Relaxed surfaces of Zr3Cu3O (Fd-3m)

Miller indices refer to the conventional cell with roughly a = 11.9 Å. A slab's termination, or an adsorbate's site, needn't be the most stable one. Unless it was free, the lattice is the bulk crystal's, which may come from another functional.

A (111) slab with H added as an adsorbate (Cu24HO8Zr24), relaxed in RPBE with the first 38 atoms held:
57
Lattice="8.4893 0 0 -4.2447 7.352 0 0 0 27.3076" pbc="T T F"
Zr -0.576 2.118 6.473
Zr 4.82 2.118 6.473
Zr 2.122 6.791 6.473
Cu 2.122 3.676 6.574
O -2.122 3.752 6.633
O -4.179 7.314 6.633
O -0.066 7.314 6.633
Zr 2.122 0.619 7.229
Zr -0.525 5.204 7.229
Zr 4.77 5.204 7.229
Cu 0.766 2.893 8.72
Cu 3.478 2.893 8.72
Cu 2.122 5.242 8.72
Zr 4.694 0.259 8.99
Zr 8.04 0.259 8.99
Zr 6.367 3.157 8.99
Cu -2.122 6.127 9.36
Cu 2.122 1.225 10.193
O 6.367 1.225 10.193
Cu 0 4.901 10.193
Cu 4.245 4.901 10.193
Cu 2.122 3.676 11.026
Zr -0.477 2.175 11.449
Zr 4.721 2.175 11.449
Zr 2.122 6.677 11.449
Cu -2.122 4.524 11.626
Cu -3.51 6.928 11.626
Cu -0.734 6.928 11.626
Zr 2.122 1.776 13.182
Zr 0.477 4.626 13.182
Zr 3.768 4.626 13.182
O 0 2.451 13.659
O 4.245 2.451 13.659
Cu -2.122 6.127 13.659
O 2.122 6.127 13.659
Zr 4.721 0.275 14.136
Zr 8.013 0.275 14.136
Zr 6.367 3.126 14.136
Cu 2.122 0.368 15.68
Cu -0.743 5.33 15.68
Cu 4.987 5.33 15.68
Zr 0.502 2.74 15.93
Zr 3.743 2.74 15.93
Zr 2.122 5.547 15.93
Cu 6.367 1.225 16.236
Cu 4.253 0.005 17.033
Cu 8.481 0.005 17.033
Cu 6.367 3.667 17.033
O 2.122 3.676 17.353
Cu -2.122 6.127 17.788
Zr 2.122 1.595 18.311
Zr 0.32 4.716 18.311
Zr 3.924 4.716 18.311
Cu -0.744 2.021 18.353
Cu 4.988 2.021 18.353
Cu 2.122 6.985 18.353
H -2.122 6.127 19.351

A (111) slab with OH added as an adsorbate (Cu24HO9Zr24), relaxed in RPBE with the first 38 atoms held:
58
Lattice="8.4893 0 0 -4.2447 7.352 0 0 0 27.3076" pbc="T T F"
Zr -0.576 2.118 6.473
Zr 4.82 2.118 6.473
Zr 2.122 6.791 6.473
Cu 2.122 3.676 6.574
O -2.122 3.752 6.633
O -4.179 7.314 6.633
O -0.066 7.314 6.633
Zr 2.122 0.619 7.229
Zr -0.525 5.204 7.229
Zr 4.77 5.204 7.229
Cu 0.766 2.893 8.72
Cu 3.478 2.893 8.72
Cu 2.122 5.242 8.72
Zr 4.694 0.259 8.99
Zr 8.04 0.259 8.99
Zr 6.367 3.157 8.99
Cu -2.122 6.127 9.36
Cu 2.122 1.225 10.193
O 6.367 1.225 10.193
Cu 0 4.901 10.193
Cu 4.245 4.901 10.193
Cu 2.122 3.676 11.026
Zr -0.477 2.175 11.449
Zr 4.721 2.175 11.449
Zr 2.122 6.677 11.449
Cu -2.122 4.524 11.626
Cu -3.51 6.928 11.626
Cu -0.734 6.928 11.626
Zr 2.122 1.776 13.182
Zr 0.477 4.626 13.182
Zr 3.768 4.626 13.182
O 0 2.451 13.659
O 4.245 2.451 13.659
Cu -2.122 6.127 13.659
O 2.122 6.127 13.659
Zr 4.721 0.275 14.136
Zr 8.013 0.275 14.136
Zr 6.367 3.126 14.136
Cu 2.122 0.382 15.673
Cu -0.73 5.323 15.672
Cu 4.974 5.323 15.672
Zr 0.493 2.735 15.914
Zr 3.752 2.735 15.915
Zr 2.121 5.557 15.915
Cu 6.367 1.225 16.212
Cu -2.123 3.705 17.1
Cu -4.22 7.337 17.1
Cu -0.026 7.338 17.1
O 2.122 3.675 17.211
Cu -2.123 6.126 17.816
Zr 2.123 1.678 18.324
Cu -0.783 1.999 18.339
Cu 5.028 1.998 18.339
Zr 0.392 4.675 18.324
Zr 3.852 4.674 18.325
Cu 2.122 7.031 18.338
O 2.12 3.679 19.63
H 2.12 3.681 20.601

A (111) slab with OH added as an adsorbate (Cu24HO9Zr24), relaxed in RPBE with the first 38 atoms held:
58
Lattice="8.4893 0 0 -4.2447 7.352 0 0 0 27.3076" pbc="T T F"
Zr -0.576 2.118 6.473
Zr 4.82 2.118 6.473
Zr 2.122 6.791 6.473
Cu 2.122 3.676 6.574
O -2.122 3.752 6.633
O -4.179 7.314 6.633
O -0.066 7.314 6.633
Zr 2.122 0.619 7.229
Zr -0.525 5.204 7.229
Zr 4.77 5.204 7.229
Cu 0.766 2.893 8.72
Cu 3.478 2.893 8.72
Cu 2.122 5.242 8.72
Zr 4.694 0.259 8.99
Zr 8.04 0.259 8.99
Zr 6.367 3.157 8.99
Cu -2.122 6.127 9.36
Cu 2.122 1.225 10.193
O 6.367 1.225 10.193
Cu 0 4.901 10.193
Cu 4.245 4.901 10.193
Cu 2.122 3.676 11.026
Zr -0.477 2.175 11.449
Zr 4.721 2.175 11.449
Zr 2.122 6.677 11.449
Cu -2.122 4.524 11.626
Cu -3.51 6.928 11.626
Cu -0.734 6.928 11.626
Zr 2.122 1.776 13.182
Zr 0.477 4.626 13.182
Zr 3.768 4.626 13.182
O 0 2.451 13.659
O 4.245 2.451 13.659
Cu -2.122 6.127 13.659
O 2.122 6.127 13.659
Zr 4.721 0.275 14.136
Zr 8.013 0.275 14.136
Zr 6.367 3.126 14.136
Cu 2.122 0.382 15.664
Cu -0.724 5.317 15.659
Cu 4.969 5.317 15.66
Zr 0.52 2.727 15.913
Zr 3.725 2.728 15.912
Zr 2.122 5.543 15.897
Cu 6.367 1.228 16.241
Cu 0.012 0.001 17.07
Cu 4.233 0 17.07
Cu -2.122 3.715 17.074
O 2.122 3.632 17.293
Cu -2.122 6.157 17.735
Cu -0.77 2.031 18.325
Cu 5.013 2.031 18.325
Zr 0.382 4.685 18.267
Zr 3.862 4.684 18.267
Cu 2.122 6.991 18.359
Zr 2.121 1.634 18.623
O 2.116 1.238 20.51
H 2.099 1.027 21.45

A (111) slab with N added as an adsorbate (Cu24NO8Zr24), relaxed in r2SCAN with the first 28 atoms held:
57
Lattice="8.3664 0 0 -4.1832 7.2455 0 0 0 27.1304" pbc="T T F"
Zr 4.492 0.178 6.494
Zr 8.058 0.178 6.494
Cu 0.761 2.855 6.477
Cu 3.422 2.855 6.477
Zr 6.275 3.267 6.494
Cu 2.092 5.159 6.477
Cu -2.092 6.038 7.057
O 6.275 1.208 7.427
Cu 2.092 1.193 7.71
Cu -0.012 4.838 7.71
Cu 4.196 4.838 7.71
Cu 2.092 3.623 8.517
Zr -0.489 2.133 8.845
Zr 4.672 2.133 8.845
Zr 2.092 6.603 8.845
Cu -2.092 4.475 9.091
Cu -3.445 6.82 9.091
Cu -0.738 6.82 9.091
Zr 2.092 1.736 10.589
Zr 0.458 4.566 10.589
Zr 3.725 4.566 10.589
O 0 2.415 11.069
O 4.183 2.415 11.069
Cu -2.092 6.038 11.069
O 2.092 6.038 11.069
Zr 4.641 0.264 11.549
Zr 7.909 0.264 11.549
Zr 6.275 3.094 11.549
Cu 2.092 0.346 13.085
Cu -0.746 5.261 13.085
Cu 4.929 5.261 13.085
Zr 0.465 2.683 13.261
Zr 3.718 2.684 13.261
Zr 2.092 5.501 13.261
Cu 6.275 1.208 13.709
Cu 4.195 0.008 14.483
Cu 8.354 0.007 14.484
O 2.092 3.623 14.497
Cu 6.275 3.609 14.483
Cu -2.091 6.038 15.259
Zr 2.092 1.743 15.7
Zr 0.463 4.563 15.699
Zr 3.72 4.563 15.7
Cu -0.752 1.981 15.945
Cu 4.936 1.981 15.945
Cu 2.092 6.907 15.944
Zr -2.091 4.209 17.358
Zr -3.676 6.953 17.358
Zr -0.507 6.953 17.358
O 2.092 1.147 17.936
O -0.053 4.861 17.935
O 4.236 4.861 17.936
Cu 6.275 1.208 18.023
Zr 0.536 2.725 18.349
Zr 3.647 2.725 18.349
Zr 2.092 5.419 18.348
N 2.091 3.623 19.325

A (111) slab with N added as an adsorbate (Cu24NO8Zr24), relaxed in r2SCAN with the first 28 atoms held:
57
Lattice="8.3664 0 0 -4.1832 7.2455 0 0 0 27.1304" pbc="T T F"
Zr 0.548 2.731 6.443
Zr 3.635 2.731 6.443
Zr 2.092 5.405 6.443
O 2.092 1.145 6.649
Cu 6.275 1.208 6.6
O -0.054 4.862 6.649
O 4.237 4.862 6.649
Zr -2.092 4.205 7.228
Zr -3.679 6.954 7.228
Zr -0.505 6.954 7.228
Cu -0.771 1.97 8.696
Cu 4.954 1.97 8.696
Cu 2.092 6.929 8.696
Zr 2.092 1.711 8.966
Zr 0.436 4.579 8.966
Zr 3.747 4.579 8.966
Cu -2.092 6.038 9.328
Cu 0 0 10.146
Cu 4.183 0 10.146
Cu -2.092 3.623 10.146
O 2.092 3.623 10.146
Cu 6.275 1.208 10.941
Zr 0.458 2.679 11.373
Zr 3.725 2.679 11.373
Zr 2.092 5.509 11.373
Cu 2.092 0.347 11.549
Cu -0.745 5.261 11.549
Cu 4.928 5.261 11.549
Zr 4.657 0.273 13.096
Zr 7.892 0.274 13.096
Zr 6.275 3.075 13.096
O -0.005 2.412 13.572
O 4.19 2.412 13.572
Cu -2.091 6.038 13.57
O 2.092 6.045 13.572
Zr 2.092 1.73 14.025
Zr 0.453 4.57 14.025
Zr 3.731 4.569 14.026
Cu -2.091 4.463 15.576
Cu -3.455 6.826 15.576
Cu -0.727 6.826 15.576
Zr -0.477 2.14 15.784
Zr 4.664 2.138 15.783
Zr 2.092 6.593 15.783
Cu 2.093 3.623 16.069
O 6.277 1.209 16.916
Cu 2.093 1.184 16.951
Cu -0.02 4.843 16.951
Cu 4.205 4.843 16.95
Cu -2.092 6.038 17.594
Cu 0.788 2.87 18.123
Cu 3.398 2.87 18.121
Cu 2.093 5.13 18.121
Zr 4.685 0.29 18.358
Zr 7.869 0.289 18.355
Zr 6.276 3.047 18.355
N 6.277 1.209 19.339

A (111) slab with O added as an adsorbate (Cu24O9Zr24), relaxed in RPBE with the first 39 atoms held:
57
Lattice="8.4893 0 0 -4.2447 7.352 0 0 0 27.3076" pbc="T T F"
Cu -0.747 2.02 6.45
Cu 4.991 2.02 6.45
Cu 2.122 6.989 6.45
Zr 2.122 1.639 6.512
Zr 0.358 4.694 6.512
Zr 3.886 4.694 6.512
Cu -2.122 6.127 7.016
O 2.122 3.676 7.509
Cu -2.122 3.692 7.732
Cu -4.231 7.344 7.732
Cu -0.014 7.344 7.732
Cu 6.367 1.225 8.56
Zr 0.507 2.743 8.905
Zr 3.738 2.743 8.905
Zr 2.122 5.542 8.905
Cu 2.122 0.38 9.143
Cu -0.732 5.324 9.143
Cu 4.977 5.324 9.143
Zr 4.721 0.275 10.672
Zr 8.013 0.275 10.672
Zr 6.367 3.126 10.672
O 0 2.451 11.149
O 4.245 2.451 11.149
Cu -2.122 6.127 11.149
O 2.122 6.127 11.149
Zr 2.122 1.776 11.626
Zr 0.477 4.626 11.626
Zr 3.768 4.626 11.626
Cu -2.122 4.524 13.182
Cu -3.51 6.928 13.182
Cu -0.734 6.928 13.182
Zr -0.477 2.175 13.359
Zr 4.721 2.175 13.359
Zr 2.122 6.677 13.359
Cu 2.122 3.676 13.781
Cu 2.122 1.225 14.615
O 6.367 1.225 14.615
Cu 0 4.901 14.615
Cu 4.245 4.901 14.615
Cu -2.122 6.127 15.446
Zr 4.71 0.268 15.84
Zr 8.024 0.268 15.84
Zr 6.367 3.139 15.84
Cu 0.761 2.89 16.085
Cu 3.484 2.89 16.085
Cu 2.122 5.248 16.085
Zr 2.123 0.614 17.568
Zr -0.53 5.207 17.568
Zr 4.776 5.208 17.569
Cu 2.122 3.677 18.232
O -2.122 3.761 18.159
O -4.17 7.309 18.159
O -0.074 7.309 18.16
Zr -0.542 2.137 18.397
Zr 4.788 2.137 18.398
Zr 2.123 6.753 18.398
O 6.368 1.226 19.456

A (111) slab with O added as an adsorbate (Cu24O9Zr24), relaxed in RPBE with the first 38 atoms held:
57
Lattice="8.4893 0 0 -4.2447 7.352 0 0 0 27.3076" pbc="T T F"
Zr -0.576 2.118 6.473
Zr 4.82 2.118 6.473
Zr 2.122 6.791 6.473
Cu 2.122 3.676 6.574
O -2.122 3.752 6.633
O -4.179 7.314 6.633
O -0.066 7.314 6.633
Zr 2.122 0.619 7.229
Zr -0.525 5.204 7.229
Zr 4.77 5.204 7.229
Cu 0.766 2.893 8.72
Cu 3.478 2.893 8.72
Cu 2.122 5.242 8.72
Zr 4.694 0.259 8.99
Zr 8.04 0.259 8.99
Zr 6.367 3.157 8.99
Cu -2.122 6.127 9.36
Cu 2.122 1.225 10.193
O 6.367 1.225 10.193
Cu 0 4.901 10.193
Cu 4.245 4.901 10.193
Cu 2.122 3.676 11.026
Zr -0.477 2.175 11.449
Zr 4.721 2.175 11.449
Zr 2.122 6.677 11.449
Cu -2.122 4.524 11.626
Cu -3.51 6.928 11.626
Cu -0.734 6.928 11.626
Zr 2.122 1.776 13.182
Zr 0.477 4.626 13.182
Zr 3.768 4.626 13.182
O 0 2.451 13.659
O 4.245 2.451 13.659
Cu -2.122 6.127 13.659
O 2.122 6.127 13.659
Zr 4.721 0.275 14.136
Zr 8.013 0.275 14.136
Zr 6.367 3.126 14.136
Cu 2.122 0.388 15.694
Cu -0.725 5.32 15.695
Cu 4.97 5.32 15.694
Zr 0.48 2.728 15.902
Zr 3.764 2.729 15.902
Zr 2.122 5.57 15.901
Cu 6.367 1.225 16.213
Cu -2.123 3.704 17.112
O 2.122 3.676 17.065
Cu -4.22 7.337 17.113
Cu -0.025 7.338 17.112
Cu -2.122 6.127 17.836
Cu -0.777 2.002 18.335
Cu 5.02 2.002 18.334
Cu 2.122 7.022 18.334
Zr 2.122 1.799 18.413
Zr 0.498 4.613 18.416
Zr 3.746 4.613 18.415
O 2.12 3.676 19.473

A (111) slab with CO added as an adsorbate (CCu24O9Zr24), relaxed in RPBE with the first 38 atoms held:
58
Lattice="8.4893 0 0 -4.2447 7.352 0 0 0 27.3076" pbc="T T F"
Zr -0.576 2.118 6.473
Zr 4.82 2.118 6.473
Zr 2.122 6.791 6.473
Cu 2.122 3.676 6.574
O -2.122 3.752 6.633
O -4.179 7.314 6.633
O -0.066 7.314 6.633
Zr 2.122 0.619 7.229
Zr -0.525 5.204 7.229
Zr 4.77 5.204 7.229
Cu 0.766 2.893 8.72
Cu 3.478 2.893 8.72
Cu 2.122 5.242 8.72
Zr 4.694 0.259 8.99
Zr 8.04 0.259 8.99
Zr 6.367 3.157 8.99
Cu -2.122 6.127 9.36
Cu 2.122 1.225 10.193
O 6.367 1.225 10.193
Cu 0 4.901 10.193
Cu 4.245 4.901 10.193
Cu 2.122 3.676 11.026
Zr -0.477 2.175 11.449
Zr 4.721 2.175 11.449
Zr 2.122 6.677 11.449
Cu -2.122 4.524 11.626
Cu -3.51 6.928 11.626
Cu -0.734 6.928 11.626
Zr 2.122 1.776 13.182
Zr 0.477 4.626 13.182
Zr 3.768 4.626 13.182
O 0 2.451 13.659
O 4.245 2.451 13.659
Cu -2.122 6.127 13.659
O 2.122 6.127 13.659
Zr 4.721 0.275 14.136
Zr 8.013 0.275 14.136
Zr 6.367 3.126 14.136
Cu 2.122 0.382 15.69
Cu -0.716 5.321 15.686
Cu 4.961 5.32 15.686
Zr 0.527 2.761 15.884
Zr 3.717 2.761 15.884
Zr 2.122 5.591 15.93
Cu 6.367 1.249 16.208
Cu -2.122 3.71 17.092
O 2.122 3.67 17.128
Cu -4.216 7.342 17.083
Cu -0.029 7.343 17.083
Cu -2.122 6.094 17.8
Cu -0.775 2.012 18.309
Cu 5.02 2.012 18.309
Cu 2.122 7.099 18.297
Zr 0.499 4.574 18.493
Zr 3.746 4.573 18.493
Zr 2.122 1.82 18.564
C 2.122 3.458 19.811
O 2.122 4.78 20.088

A (111) slab with CO added as an adsorbate (CCu24O9Zr24), relaxed in RPBE with the first 39 atoms held:
58
Lattice="8.4893 0 0 -4.2447 7.352 0 0 0 27.3076" pbc="T T F"
Cu -0.747 2.02 6.45
Cu 4.991 2.02 6.45
Cu 2.122 6.989 6.45
Zr 2.122 1.639 6.512
Zr 0.358 4.694 6.512
Zr 3.886 4.694 6.512
Cu -2.122 6.127 7.016
O 2.122 3.676 7.509
Cu -2.122 3.692 7.732
Cu -4.231 7.344 7.732
Cu -0.014 7.344 7.732
Cu 6.367 1.225 8.56
Zr 0.507 2.743 8.905
Zr 3.738 2.743 8.905
Zr 2.122 5.542 8.905
Cu 2.122 0.38 9.143
Cu -0.732 5.324 9.143
Cu 4.977 5.324 9.143
Zr 4.721 0.275 10.672
Zr 8.013 0.275 10.672
Zr 6.367 3.126 10.672
O 0 2.451 11.149
O 4.245 2.451 11.149
Cu -2.122 6.127 11.149
O 2.122 6.127 11.149
Zr 2.122 1.776 11.626
Zr 0.477 4.626 11.626
Zr 3.768 4.626 11.626
Cu -2.122 4.524 13.182
Cu -3.51 6.928 13.182
Cu -0.734 6.928 13.182
Zr -0.477 2.175 13.359
Zr 4.721 2.175 13.359
Zr 2.122 6.677 13.359
Cu 2.122 3.676 13.781
Cu 2.122 1.225 14.615
O 6.367 1.225 14.615
Cu 0 4.901 14.615
Cu 4.245 4.901 14.615
Cu -2.131 6.122 15.437
Zr 4.726 0.278 15.833
Zr 8.021 0.254 15.834
Zr 6.353 3.143 15.834
Cu 0.745 2.881 16.075
Cu 3.51 2.873 16.097
Cu 2.121 5.28 16.097
Zr 2.128 0.647 17.511
Zr -0.498 5.195 17.511
Zr 4.732 5.183 17.552
O -0.087 7.302 18.05
O -2.13 3.764 18.076
O -4.173 7.302 18.076
Cu 2.131 3.681 18.188
Zr -0.619 2.093 18.536
Zr 4.828 2.074 18.577
Zr 2.088 6.82 18.577
C 6.532 1.321 19.907
O 5.451 0.697 20.361

A (111) slab with CO added as an adsorbate (CCu24O9Zr24), relaxed in RPBE with the first 39 atoms held:
58
Lattice="8.4893 0 0 -4.2447 7.352 0 0 0 27.3076" pbc="T T F"
Cu -0.747 2.02 6.45
Cu 4.991 2.02 6.45
Cu 2.122 6.989 6.45
Zr 2.122 1.639 6.512
Zr 0.358 4.694 6.512
Zr 3.886 4.694 6.512
Cu -2.122 6.127 7.016
O 2.122 3.676 7.509
Cu -2.122 3.692 7.732
Cu -4.231 7.344 7.732
Cu -0.014 7.344 7.732
Cu 6.367 1.225 8.56
Zr 0.507 2.743 8.905
Zr 3.738 2.743 8.905
Zr 2.122 5.542 8.905
Cu 2.122 0.38 9.143
Cu -0.732 5.324 9.143
Cu 4.977 5.324 9.143
Zr 4.721 0.275 10.672
Zr 8.013 0.275 10.672
Zr 6.367 3.126 10.672
O 0 2.451 11.149
O 4.245 2.451 11.149
Cu -2.122 6.127 11.149
O 2.122 6.127 11.149
Zr 2.122 1.776 11.626
Zr 0.477 4.626 11.626
Zr 3.768 4.626 11.626
Cu -2.122 4.524 13.182
Cu -3.51 6.928 13.182
Cu -0.734 6.928 13.182
Zr -0.477 2.175 13.359
Zr 4.721 2.175 13.359
Zr 2.122 6.677 13.359
Cu 2.122 3.676 13.781
Cu 2.122 1.225 14.615
O 6.367 1.225 14.615
Cu 0 4.901 14.615
Cu 4.245 4.901 14.615
Cu -2.123 6.114 15.45
Zr 4.637 0.264 15.782
Zr 8.07 0.301 15.823
Zr 6.35 3.072 15.905
Cu 2.122 5.3 16.041
Cu 0.744 2.88 16.126
Cu 3.485 2.885 16.062
Zr -0.483 5.169 17.534
Zr 4.814 5.184 17.523
Zr 2.132 0.606 17.743
O 4.281 7.238 18.097
O 0.023 7.287 18.107
O -2.109 3.68 18.201
Cu 2.265 3.96 18.209
Zr 2.154 6.847 18.289
Zr 4.655 2.139 18.506
Zr -0.515 2.174 18.519
C 2.644 2.277 19.251
O 1.44 1.73 19.564
